Relaxed structures from a DFT study of interstitial H near the interface of Al2O3 on GaN(0001)

They can include metastable forms and reference structures, such as a clean host or a free molecule. Learned potentials proposed many of the starting structures, and made any amorphous part.

A periodic cell (Al52Ga75H5N75O79, net moment 1 μB), relaxed in HSE06:
286
Lattice="11.4785 0 0 -0.4415 11.47 0 -0.3313 -0.3754 23.6772" pbc="T T T"
H 7.472 5.886 0.005
N 0.781 10.093 0.037
N 8.783 2.393 0.099
N 2.554 4.006 0.083
N 11.02 4.744 0.11
N 6.526 0.225 0.235
N 0.35 1.675 0.197
N 4.636 6.317 0.193
N 6.906 8.641 0.171
N 3.876 9.392 0.197
N 1.622 7.076 0.259
N 10.016 7.82 0.284
N 9.158 10.859 0.283
Ga 7.39 3.656 0.645
Ga 5.144 1.521 0.678
Ga 2.16 2.205 0.706
Ga 2.521 10.653 0.745
Ga 10.492 2.99 0.768
Ga 4.321 4.502 0.775
Ga 1.253 5.237 0.804
Ga 9.666 5.971 0.782
Ga 3.388 7.621 0.832
Ga 0.299 8.375 0.836
Ga 5.624 9.91 0.838
Ga 10.957 11.336 0.802
Ga 8.31 0.702 0.85
Ga 6.318 6.965 0.95
Ga 8.653 9.068 0.895
N 7.386 3.755 2.648
N 5.166 1.476 2.669
N 2.098 2.221 2.678
N 10.492 2.984 2.721
N 4.288 4.521 2.735
N 1.212 5.279 2.748
N 9.588 6.025 2.73
N 2.516 10.648 2.713
N 10.936 11.389 2.744
N 8.274 0.707 2.779
N 3.39 7.597 2.772
N 0.318 8.35 2.772
N 8.693 9.107 2.82
N 5.615 9.9 2.777
N 6.446 6.868 2.868
Ga 3.416 0.958 3.349
Ga 5.629 3.248 3.332
Ga 7.801 5.538 3.332
Ga 6.489 0.224 3.377
Ga 0.341 1.71 3.362
Ga 8.714 2.505 3.365
Ga 2.53 3.991 3.372
Ga 10.922 4.761 3.386
Ga 4.688 6.301 3.421
Ga 1.633 7.064 3.404
Ga 10.026 7.815 3.392
Ga 3.841 9.386 3.388
Ga 0.774 10.129 3.408
Ga 9.165 10.9 3.405
Ga 6.927 8.641 3.464
N 6.501 0.205 5.325
N 3.409 0.953 5.308
N 0.332 1.706 5.319
N 8.722 2.488 5.322
N 5.628 3.246 5.294
N 2.52 3.996 5.329
N 10.923 4.764 5.338
N 7.826 5.537 5.297
N 10.038 7.82 5.342
N 3.847 9.375 5.338
N 4.719 6.306 5.357
N 1.638 7.058 5.35
N 6.948 8.625 5.391
N 0.766 10.119 5.351
N 9.169 10.898 5.352
Ga 7.391 3.759 5.948
Ga 4.294 4.508 5.943
Ga 11.374 -0.069 5.996
Ga 8.273 0.699 5.966
Ga 5.17 1.47 5.953
Ga 2.086 2.214 5.979
Ga 10.492 2.977 5.976
Ga 1.204 5.274 5.992
Ga 9.587 6.036 5.963
Ga 6.508 6.815 5.95
Ga 3.4 7.59 5.975
Ga 0.32 8.335 5.992
Ga 8.733 9.111 5.991
Ga 5.609 9.899 5.982
Ga 2.524 10.647 5.981
N 8.279 0.682 7.918
N 5.162 1.464 7.898
N 2.082 2.209 7.937
N 10.506 2.963 7.936
N 7.399 3.753 7.899
N 4.299 4.519 7.882
N 9.592 6.03 7.914
N 6.526 6.825 7.897
N 3.408 7.588 7.917
N 0.331 8.322 7.944
N 8.753 9.103 7.936
N 5.614 9.899 7.923
N 2.517 10.64 7.928
N -0.089 -0.086 7.95
N 1.202 5.27 7.961
Ga 8.725 2.466 8.536
Ga 5.623 3.245 8.509
Ga 2.556 3.988 8.544
Ga 4.754 6.311 8.491
Ga 6.963 8.628 8.518
Ga 3.847 9.378 8.55
Ga 6.498 0.218 8.563
Ga 3.41 0.942 8.583
Ga 0.334 1.678 8.626
Ga 10.89 4.758 8.577
Ga 7.828 5.54 8.557
Ga 1.66 7.066 8.581
Ga 10.052 7.796 8.587
Ga 0.775 10.093 8.614
Ga 9.181 10.892 8.584
N 5.622 3.26 10.435
N 4.773 6.326 10.414
N 6.978 8.677 10.45
N 6.477 0.26 10.51
N 3.39 0.931 10.536
N 8.733 2.467 10.47
N 2.592 3.983 10.501
N 7.804 5.541 10.518
N 10.061 7.759 10.538
N 3.844 9.383 10.485
N 9.207 10.893 10.53
N 0.334 1.639 10.62
N 10.867 4.751 10.55
N 1.69 7.034 10.562
N 0.793 10.023 10.576
Ga 7.384 3.727 11.048
Ga 1.215 5.221 11.001
Ga 10.468 2.935 11.139
Ga 4.368 4.563 11.071
Ga 6.503 6.879 11.068
Ga 3.483 7.594 11.085
Ga 8.764 9.115 11.092
Ga 5.622 9.932 11.066
Ga 8.273 0.686 11.167
Ga 5.134 1.528 11.171
Ga 2.112 2.218 11.188
Ga 2.53 10.618 11.205
Ga 9.527 6.026 11.268
Ga 0.331 8.24 11.252
Ga -0.518 11.273 11.296
H 8.32 0.661 12.706
O 1.105 5.021 12.83
O 6.588 7.393 12.832
O 4.774 1.938 12.949
O 7.313 3.362 12.867
O 4.768 4.775 12.918
O 3.892 7.515 12.883
O 9.079 8.956 12.919
O 5.327 10.006 12.881
O 1.844 2.446 13.025
O 10.402 2.997 13.073
O 9.037 6.133 13.128
O -0.245 10.692 13.088
O 2.555 10.828 13.087
O 0.23 7.841 13.158
Al 5.608 3.3 13.745
Al 8.146 7.667 13.66
Al 0.527 3.574 13.781
Al 5.302 8.394 13.805
Al 8.727 2.889 13.874
Al 4.044 6.079 13.907
Al 0.848 6.368 13.932
Al 4.157 10.902 13.951
Al 10.576 9.187 14.065
Al 1.135 11.113 14.297
Al 2.873 2.373 14.49
O 8.673 1.32 14.746
O 2.443 6.194 14.747
O -0.273 5.222 14.821
O 6.979 8.619 14.85
Al 9.354 5.731 14.903
O 5.556 0.464 15.011
O 4.138 3.567 14.994
O 4.258 9.423 14.976
O 5.093 6.866 15.055
O 9.655 7.617 15.095
O 3.078 0.724 15.203
O 0.438 0.766 15.16
O 6.673 2.961 15.215
O 8.98 4.017 15.158
O 0.72 9.606 15.229
O 9.46 10.235 15.211
O 1.386 3.12 15.335
Al 10.165 0.49 15.355
Al 7.046 1.16 15.589
O 7.539 5.937 15.655
Al 7.983 9.628 15.935
Al 6.515 7.318 16.116
Al 7.482 4.209 16.27
Al 4.527 0.831 16.5
Al 2.444 6.483 16.495
Al 0.653 1.956 16.617
Al -0.132 5.056 16.622
O 7.28 11.081 16.551
Al 4.353 3.943 16.715
Al 4.085 9.153 16.663
O 10.352 1.428 16.822
O 2.605 8.206 16.839
O 9.751 5.811 16.934
O 0.768 6.493 16.883
Al 0.988 9.072 16.883
Al 9.629 7.595 17.011
O 7.984 8.262 17.074
O 6.178 1.421 17.206
O 3.846 2.351 17.293
O 5.937 4.5 17.346
O 5.344 8.052 17.347
O 3.25 5.205 17.397
O 10.78 8.879 17.431
O 0.029 3.538 17.48
O 3.998 10.746 17.465
O 8.54 3.796 17.745
Al 9.59 2.433 18.015
Al 7.174 0.344 18.074
O 1.523 1.368 18.1
O 1.565 9.834 18.469
Al 9.108 5.33 18.658
O 8.522 1.167 18.754
Al 3.348 2.316 18.986
O 9.708 7.186 18.987
Al 5.08 7.674 19.059
Al 10.288 9.285 19.11
Al 1.548 -0.036 19.194
Al 5.904 4.634 19.158
O 2.174 3.665 19.329
O 5.929 10.78 19.255
O -0.611 10.993 19.31
Al 0.351 3.445 19.355
O 10.761 4.946 19.395
Al 2.954 5.312 19.371
O 4.673 6.002 19.393
O 3.756 8.807 19.426
O 8.698 10.094 19.351
Al 4.109 10.643 19.362
O 10.611 2.165 19.472
O 1.697 6.631 19.461
O 3.411 0.595 19.601
Al 9.889 0.481 19.672
O 4.848 3.274 19.677
O 7.563 5.172 19.657
Al 1.951 8.435 19.651
Al -0.181 6.643 19.804
O 6.498 8.079 19.946
Al 7.131 9.663 19.871
O 0.121 8.474 20.072
O 1.594 -0.292 21.133
O 0.589 3.611 21.286
O 3.093 5.118 21.296
O 3.985 10.617 21.329
O 9.346 0.59 21.4
O 6.767 2.129 21.369
O 9.08 3.75 21.425
O 3.437 2.281 21.543
Al 7.688 5.038 21.518
O 10.762 6.276 21.538
O 2.039 8.645 21.471
Al 5.268 2.97 21.565
O 5.845 4.797 21.561
O 7.263 9.724 21.637
Al 3.174 0.454 21.671
O 7.996 6.874 21.742
O 10.037 9.226 21.739
O 4.823 7.642 21.755
Al 0.478 9.584 21.763
Al 8.397 2.105 21.883
Al 2.273 3.638 21.869
Al 10.649 4.469 21.903
Al 6.623 8.044 21.905
Al 4.498 5.899 22.017
Al 3.66 9.004 22.018
Al 9.611 7.488 22.13
Al 8.78 10.445 22.14
H 6.228 -0.194 22.894
H -0.003 1.278 22.855
H 1.302 6.727 22.918
N 7.87 4.811 23.465
N 3.09 0.528 23.652
N 5.265 2.899 23.66

A periodic cell (Al52Ga75H5N75O79, net moment 1 μB), relaxed in HSE06:
286
Lattice="11.4785 0 0 -0.4415 11.47 0 -0.3313 -0.3754 23.6772" pbc="T T T"
N 7.856 5.505 0.05
N 0.79 10.085 0.043
N 8.745 2.461 0.119
N 2.525 4.004 0.085
N 10.955 4.788 0.132
N 6.54 0.175 0.24
N 0.354 1.668 0.248
N 4.743 6.271 0.177
N 6.957 8.558 0.158
N 3.901 9.369 0.192
N 1.682 7.062 0.26
N 10.042 7.833 0.294
N 9.154 10.889 0.287
Ga 5.162 1.486 0.678
Ga 2.171 2.195 0.724
Ga 7.356 3.743 0.675
Ga 2.541 10.63 0.747
Ga 10.482 3.006 0.773
Ga 4.312 4.473 0.758
Ga 1.224 5.244 0.809
Ga 9.573 6.005 0.807
Ga 6.551 6.755 0.778
Ga 3.477 7.578 0.825
Ga 0.339 8.355 0.838
Ga 5.664 9.832 0.832
Ga 10.964 11.322 0.821
Ga 8.301 0.734 0.855
Ga 8.68 9.083 0.888
N 5.185 1.445 2.669
N 2.117 2.206 2.69
N 10.503 2.974 2.728
N 7.395 3.731 2.678
N 4.306 4.494 2.719
N 1.228 5.265 2.75
N 6.528 6.791 2.738
N 2.538 10.626 2.713
N 8.289 0.694 2.782
N 9.611 6.017 2.757
N 3.435 7.567 2.762
N 0.352 8.332 2.773
N 8.72 9.092 2.811
N 5.646 9.858 2.768
N 10.951 11.37 2.758
Ga 5.64 3.219 3.336
Ga 6.508 0.189 3.371
Ga 3.434 0.937 3.351
Ga 0.353 1.698 3.364
Ga 8.727 2.488 3.373
Ga 2.549 3.98 3.37
Ga 10.941 4.751 3.391
Ga 7.839 5.501 3.363
Ga 4.761 6.277 3.363
Ga 1.671 7.046 3.399
Ga 10.056 7.805 3.394
Ga 6.954 8.571 3.409
Ga 3.867 9.361 3.377
Ga 0.796 10.111 3.411
Ga 9.176 10.884 3.407
N 6.516 0.183 5.32
N 3.423 0.936 5.31
N 0.346 1.693 5.323
N 8.739 2.471 5.33
N 5.641 3.225 5.297
N 2.538 3.985 5.327
N 10.941 4.75 5.345
N 7.847 5.517 5.315
N 4.756 6.291 5.316
N 1.662 7.042 5.346
N 10.061 7.808 5.344
N 3.864 9.357 5.327
N 6.964 8.588 5.351
N 0.783 10.105 5.353
N 9.182 10.881 5.353
Ga 4.313 4.5 5.93
Ga 11.389 -0.084 5.996
Ga 8.287 0.683 5.965
Ga 5.185 1.449 5.952
Ga 2.103 2.201 5.978
Ga 10.508 2.963 5.981
Ga 7.405 3.739 5.953
Ga 1.223 5.261 5.992
Ga 9.609 6.024 5.968
Ga 6.528 6.795 5.953
Ga 3.43 7.568 5.956
Ga 0.342 8.32 5.992
Ga 8.743 9.091 5.978
Ga 5.632 9.871 5.961
Ga 2.543 10.629 5.98
N 8.291 0.671 7.917
N 5.173 1.452 7.898
N 2.094 2.201 7.939
N 10.517 2.952 7.942
N 7.411 3.741 7.902
N 4.31 4.512 7.874
N 9.605 6.021 7.918
N 6.538 6.814 7.897
N 3.424 7.574 7.905
N 0.345 8.313 7.945
N 8.763 9.091 7.927
N 5.629 9.882 7.908
N 2.531 10.63 7.928
N -0.076 -0.095 7.952
N 1.214 5.26 7.963
Ga 8.735 2.454 8.539
Ga 5.632 3.236 8.505
Ga 2.568 3.979 8.545
Ga 4.766 6.3 8.491
Ga 6.975 8.617 8.515
Ga 3.861 9.365 8.541
Ga 6.509 0.203 8.555
Ga 3.42 0.933 8.585
Ga 0.347 1.67 8.631
Ga 10.902 4.748 8.58
Ga 7.84 5.529 8.557
Ga 1.674 7.056 8.578
Ga 10.063 7.788 8.586
Ga 0.788 10.084 8.615
Ga 9.192 10.88 8.578
N 5.627 3.259 10.43
N 4.779 6.321 10.414
N 6.986 8.669 10.446
N 6.484 0.251 10.502
N 3.395 0.929 10.54
N 8.737 2.46 10.475
N 2.596 3.979 10.506
N 7.811 5.535 10.519
N 10.067 7.755 10.539
N 3.85 9.378 10.481
N 9.215 10.888 10.525
N 0.341 1.639 10.628
N 10.872 4.746 10.554
N 1.695 7.031 10.562
N 0.801 10.02 10.579
Ga 7.387 3.722 11.049
Ga 1.219 5.218 11.005
Ga 10.47 2.932 11.143
Ga 4.373 4.559 11.072
Ga 6.51 6.873 11.068
Ga 3.488 7.589 11.083
Ga 8.771 9.111 11.089
Ga 5.629 9.925 11.059
Ga 8.278 0.676 11.166
Ga 5.145 1.525 11.164
Ga 2.119 2.218 11.205
Ga 2.536 10.617 11.209
Ga 9.53 6.023 11.271
Ga 0.336 8.238 11.253
Ga -0.512 11.272 11.294
H 8.319 0.641 12.706
O 1.086 5.034 12.837
O 6.586 7.392 12.83
O 4.797 1.939 12.935
O 7.308 3.377 12.872
O 4.753 4.777 12.922
O 3.884 7.511 12.884
O 9.076 8.966 12.919
O 5.331 9.996 12.876
O 1.831 2.465 13.045
O 10.385 3.009 13.079
O 9.03 6.14 13.133
O -0.246 10.71 13.091
O 2.556 10.843 13.097
O 0.224 7.857 13.164
Al 5.593 3.307 13.743
Al 8.142 7.679 13.66
Al 0.499 3.594 13.788
Al 5.297 8.383 13.803
Al 8.713 2.907 13.885
Al 4.025 6.078 13.914
Al 0.829 6.381 13.94
Al 4.165 10.888 13.936
Al 10.569 9.209 14.065
Al 1.125 11.143 14.308
Al 2.824 2.405 14.534
O 8.643 1.334 14.748
O -0.299 5.24 14.827
O 2.423 6.205 14.756
O 6.966 8.624 14.848
Al 9.329 5.742 14.912
O 5.516 0.474 15.009
O 4.111 3.583 15.003
O 4.252 9.421 14.973
O 5.082 6.867 15.055
O 9.638 7.628 15.101
O 0.404 0.789 15.166
O 3.024 0.756 15.23
O 6.647 2.979 15.221
O 8.965 4.024 15.18
O 0.704 9.634 15.237
O 9.439 10.251 15.211
Al 10.133 0.507 15.363
O 1.339 3.15 15.358
Al 7.01 1.174 15.583
O 7.52 5.945 15.659
Al 7.96 9.641 15.933
Al 6.498 7.327 16.119
Al 7.455 4.224 16.288
Al 4.486 0.844 16.499
Al 2.414 6.493 16.505
O 7.246 11.093 16.543
Al 0.614 1.97 16.63
Al -0.171 5.068 16.629
Al 4.335 3.958 16.729
Al 4.063 9.159 16.66
O 10.318 1.445 16.835
O 2.577 8.22 16.841
O 0.742 6.492 16.897
Al 0.969 9.104 16.891
O 9.721 5.831 16.959
Al 9.612 7.613 17.016
O 7.964 8.277 17.076
O 6.14 1.434 17.197
O 3.811 2.367 17.299
O 5.321 8.057 17.348
O 5.913 4.517 17.367
O 3.227 5.22 17.409
O 10.762 8.9 17.437
O -0.025 3.555 17.503
O 3.967 10.754 17.459
O 8.499 3.825 17.773
Al 9.558 2.465 18.021
Al 7.14 0.362 18.064
O 1.481 1.389 18.115
O 1.543 9.858 18.477
O 8.489 1.186 18.738
Al 9.052 5.365 18.695
Al 3.317 2.333 18.994
O 9.691 7.227 19.001
Al 5.06 7.686 19.063
Al 10.259 9.297 19.119
Al 1.516 -0.017 19.207
Al 5.886 4.649 19.191
O 5.896 10.802 19.248
O 2.136 3.682 19.34
O 8.667 10.115 19.35
O -0.645 11.016 19.321
Al 0.308 3.478 19.367
O 10.701 4.966 19.435
Al 2.922 5.328 19.372
O 4.64 6.018 19.414
O 3.733 8.818 19.423
Al 4.077 10.657 19.355
O 10.554 2.201 19.504
O 1.666 6.648 19.462
O 3.382 0.609 19.601
Al 9.84 0.492 19.667
O 4.814 3.282 19.683
O 7.521 5.223 19.698
Al 1.93 8.452 19.654
Al -0.206 6.667 19.816
O 6.477 8.108 19.946
Al 7.099 9.696 19.874
O 0.104 8.503 20.084
O 1.57 -0.274 21.142
O 0.555 3.681 21.292
O 3.048 5.142 21.303
O 3.965 10.627 21.323
O 9.266 0.601 21.387
O 6.745 2.122 21.361
O 3.402 2.291 21.548
O 5.797 4.79 21.543
O 2.029 8.659 21.472
Al 5.247 2.957 21.568
O 8.937 3.903 21.581
O 10.768 6.319 21.555
O 7.228 9.757 21.642
Al 3.156 0.461 21.678
Al 7.586 5.151 21.652
O 8.008 6.933 21.731
O 10.018 9.261 21.746
O 4.816 7.649 21.752
Al 0.467 9.597 21.768
Al 8.364 2.155 21.907
H 10.62 2.281 21.89
Al 2.245 3.654 21.874
Al 10.595 4.524 21.927
Al 6.617 8.074 21.896
Al 4.471 5.905 21.994
Al 3.652 9.011 22.013
Al 9.62 7.526 22.146
Al 8.752 10.468 22.146
H 6.246 -0.231 22.899
H 0.01 1.258 22.906
H 1.346 6.714 22.92
N 3.094 0.515 23.657
N 5.258 2.87 23.659

A periodic cell (Al52Ga75H5N75O79, charge -1), relaxed in HSE06:
286
Lattice="11.4785 0 0 -0.4415 11.47 0 -0.3313 -0.3754 23.6772" pbc="T T T"
N 8.744 2.457 0.116
N 2.533 4.009 0.084
N 10.961 4.79 0.116
N 7.881 5.498 0.057
N 4.769 6.261 0.127
N 0.809 10.112 0.076
N 6.544 0.172 0.243
N 0.341 1.696 0.208
N 6.979 8.557 0.167
N 3.901 9.381 0.207
N 1.698 7.071 0.261
N 10.089 7.847 0.312
N 9.162 10.892 0.291
Ga 5.169 1.483 0.684
Ga 2.164 2.205 0.709
Ga 7.363 3.743 0.668
Ga 4.331 4.48 0.72
Ga 6.562 6.753 0.738
Ga 10.475 3.02 0.763
Ga 1.231 5.25 0.791
Ga 9.591 6.014 0.79
Ga 3.511 7.562 0.784
Ga 5.684 9.822 0.813
Ga 2.556 10.64 0.774
Ga 10.965 11.348 0.812
Ga 8.304 0.732 0.851
Ga 0.375 8.371 0.858
Ga 8.696 9.08 0.876
N 5.192 1.442 2.68
N 2.119 2.207 2.685
N 10.508 2.979 2.724
N 7.406 3.732 2.681
N 4.316 4.495 2.705
N 1.235 5.268 2.743
N 6.539 6.788 2.729
N 3.452 7.562 2.743
N 2.55 10.63 2.735
N 8.296 0.695 2.785
N 9.625 6.021 2.753
N 0.372 8.338 2.791
N 8.736 9.093 2.81
N 5.658 9.857 2.764
N 10.96 11.381 2.757
Ga 5.647 3.222 3.325
Ga 7.849 5.505 3.349
Ga 4.776 6.275 3.346
Ga 6.515 0.184 3.368
Ga 3.441 0.944 3.354
Ga 0.359 1.706 3.362
Ga 8.733 2.489 3.369
Ga 2.561 3.984 3.353
Ga 10.95 4.756 3.383
Ga 1.692 7.045 3.39
Ga 10.07 7.806 3.388
Ga 6.966 8.566 3.394
Ga 3.882 9.353 3.365
Ga 0.804 10.121 3.415
Ga 9.184 10.885 3.4
N 6.525 0.181 5.324
N 3.43 0.938 5.316
N 0.354 1.695 5.325
N 8.748 2.47 5.332
N 5.649 3.225 5.296
N 2.547 3.985 5.321
N 10.951 4.75 5.344
N 7.857 5.517 5.312
N 4.766 6.29 5.311
N 1.674 7.041 5.345
N 10.071 7.808 5.345
N 6.974 8.587 5.347
N 3.874 9.355 5.326
N 0.791 10.108 5.36
N 9.191 10.881 5.354
Ga 7.413 3.74 5.947
Ga 4.322 4.501 5.924
Ga 6.538 6.795 5.945
Ga -0.082 -0.082 5.997
Ga 8.294 0.681 5.963
Ga 5.195 1.449 5.95
Ga 2.111 2.204 5.977
Ga 10.515 2.965 5.98
Ga 1.233 5.26 5.986
Ga 9.617 6.024 5.964
Ga 3.442 7.565 5.951
Ga 0.353 8.319 5.987
Ga 8.752 9.09 5.973
Ga 5.642 9.867 5.957
Ga 2.555 10.628 5.978
N 8.297 0.668 7.92
N 5.181 1.449 7.901
N 2.102 2.2 7.941
N 10.524 2.951 7.945
N 7.419 3.74 7.901
N 4.317 4.51 7.872
N 9.613 6.019 7.919
N 6.546 6.812 7.895
N 3.432 7.571 7.904
N 0.353 8.31 7.944
N 8.77 9.088 7.927
N 5.637 9.879 7.909
N 2.54 10.627 7.93
N -0.069 -0.095 7.956
N 1.222 5.258 7.963
Ga 8.741 2.453 8.539
Ga 5.64 3.234 8.504
Ga 2.576 3.978 8.547
Ga 4.775 6.299 8.49
Ga 6.982 8.614 8.517
Ga 3.87 9.36 8.543
Ga 6.515 0.199 8.559
Ga 3.428 0.931 8.588
Ga 0.355 1.67 8.634
Ga 10.91 4.748 8.582
Ga 7.848 5.527 8.558
Ga 1.683 7.054 8.578
Ga 10.071 7.786 8.586
Ga 0.796 10.081 8.614
Ga 9.198 10.877 8.578
N 5.635 3.255 10.429
N 4.787 6.319 10.414
N 6.992 8.666 10.45
N 6.488 0.245 10.51
N 3.4 0.926 10.545
N 8.743 2.456 10.477
N 2.603 3.976 10.51
N 7.818 5.532 10.521
N 10.073 7.75 10.542
N 3.856 9.37 10.485
N 9.221 10.883 10.526
N 0.349 1.637 10.633
N 10.878 4.744 10.558
N 1.702 7.028 10.563
N 0.806 10.016 10.579
Ga 1.226 5.216 11.01
Ga 10.475 2.929 11.148
Ga 7.393 3.718 11.055
Ga 4.382 4.556 11.076
Ga 6.516 6.869 11.075
Ga 3.495 7.582 11.095
Ga 8.776 9.105 11.095
Ga 5.633 9.917 11.072
Ga 8.285 0.672 11.168
Ga 5.15 1.525 11.173
Ga 2.127 2.216 11.217
Ga 2.543 10.61 11.21
Ga 9.535 6.019 11.282
Ga 0.342 8.234 11.257
Ga -0.506 11.269 11.294
H 8.33 0.635 12.707
O 1.095 5.034 12.841
O 6.594 7.386 12.836
O 4.795 1.959 12.936
O 7.314 3.372 12.878
O 4.768 4.782 12.917
O 3.882 7.492 12.896
O 9.079 8.956 12.922
O 5.325 9.974 12.888
O 1.839 2.469 13.057
O 10.388 3.006 13.083
O 9.032 6.126 13.142
O -0.244 10.711 13.088
O 2.559 10.819 13.094
O 0.227 7.851 13.167
Al 8.148 7.668 13.677
Al 5.598 3.315 13.753
Al 0.501 3.596 13.796
Al 5.3 8.362 13.824
Al 8.714 2.901 13.894
Al 4.021 6.056 13.936
Al 0.831 6.376 13.951
Al 4.158 10.859 13.957
Al 10.571 9.208 14.071
Al 1.128 11.148 14.307
Al 2.835 2.414 14.552
O 8.643 1.325 14.748
O -0.297 5.225 14.827
O 2.418 6.196 14.776
Al 9.321 5.729 14.935
O 6.965 8.608 14.861
O 5.525 0.464 14.999
O 4.113 3.623 15.001
O 4.257 9.401 15
O 5.086 6.853 15.062
O 9.629 7.619 15.104
O 3.03 0.74 15.202
O 0.402 0.788 15.171
O 6.643 2.97 15.234
O 8.961 4.01 15.192
O 0.698 9.636 15.228
O 9.436 10.245 15.206
Al 10.131 0.499 15.371
O 1.339 3.148 15.367
Al 7.014 1.161 15.593
O 7.51 5.93 15.671
Al 7.966 9.624 15.942
Al 6.492 7.312 16.151
Al 7.448 4.213 16.32
Al 4.497 0.825 16.49
Al 2.407 6.478 16.534
O 7.26 11.083 16.55
Al 0.603 1.976 16.635
Al -0.177 5.044 16.632
Al 4.358 3.96 16.749
Al 4.057 9.134 16.696
O 10.315 1.44 16.838
O 2.552 8.213 16.832
O 9.715 5.804 16.938
O 0.735 6.462 16.921
Al 0.96 9.114 16.887
Al 9.61 7.588 17.04
O 7.962 8.264 17.084
O 6.142 1.406 17.205
O 3.788 2.351 17.224
O 5.926 4.493 17.41
O 3.245 5.218 17.43
O 5.305 8.019 17.378
O 10.747 8.905 17.412
O -0.037 3.543 17.519
O 3.967 10.751 17.451
O 8.505 3.811 17.79
Al 9.562 2.454 18.038
Al 7.145 0.336 18.082
O 1.498 1.406 18.109
O 1.52 9.869 18.462
Al 9.044 5.36 18.716
O 8.492 1.169 18.752
Al 3.255 2.302 18.912
O 9.704 7.187 18.957
Al 5.042 7.674 19.123
Al 10.274 9.32 19.097
Al 1.519 -0.008 19.205
O 5.903 10.757 19.249
O 2.118 3.676 19.343
Al 5.879 4.577 19.286
O -0.644 11.034 19.293
Al 0.3 3.467 19.407
Al 2.932 5.312 19.419
O 3.705 8.836 19.361
O 8.678 10.104 19.383
Al 4.075 10.658 19.358
O 10.555 2.19 19.514
O 10.689 4.947 19.475
O 4.654 5.991 19.474
O 1.685 6.647 19.47
O 3.354 0.596 19.571
O 4.766 3.17 19.592
Al 9.846 0.496 19.699
O 7.524 5.236 19.702
Al 1.914 8.46 19.653
Al -0.19 6.658 19.804
O 6.507 8.056 19.938
Al 7.108 9.653 19.903
O 0.085 8.485 20.037
O 1.539 -0.218 21.151
O 0.545 3.626 21.319
O 3.103 5.126 21.309
O 3.937 10.659 21.315
O 9.314 0.621 21.425
O 6.704 1.909 21.363
O 5.806 4.524 21.385
Al 5.234 2.822 21.515
O 1.985 8.731 21.463
O 3.4 2.271 21.57
O 8.926 3.864 21.588
O 10.889 6.32 21.569
O 4.681 7.749 21.642
Al 3.135 0.472 21.692
Al 7.553 5.232 21.657
O 8.231 6.975 21.66
O 7.252 9.698 21.658
O 10.094 9.315 21.775
Al 0.468 9.667 21.806
Al 8.315 2.132 21.901
Al 2.257 3.663 21.869
Al 10.591 4.524 21.896
Al 4.631 5.921 21.895
Al 6.639 7.938 21.878
Al 3.61 9.057 22.027
Al 8.753 10.461 22.146
H 6.253 6.375 22.157
Al 9.76 7.555 22.158
H 6.255 -0.216 22.9
H -0.012 1.297 22.866
H 1.34 6.717 22.92
N 3.093 0.517 23.673
N 5.273 2.848 23.668
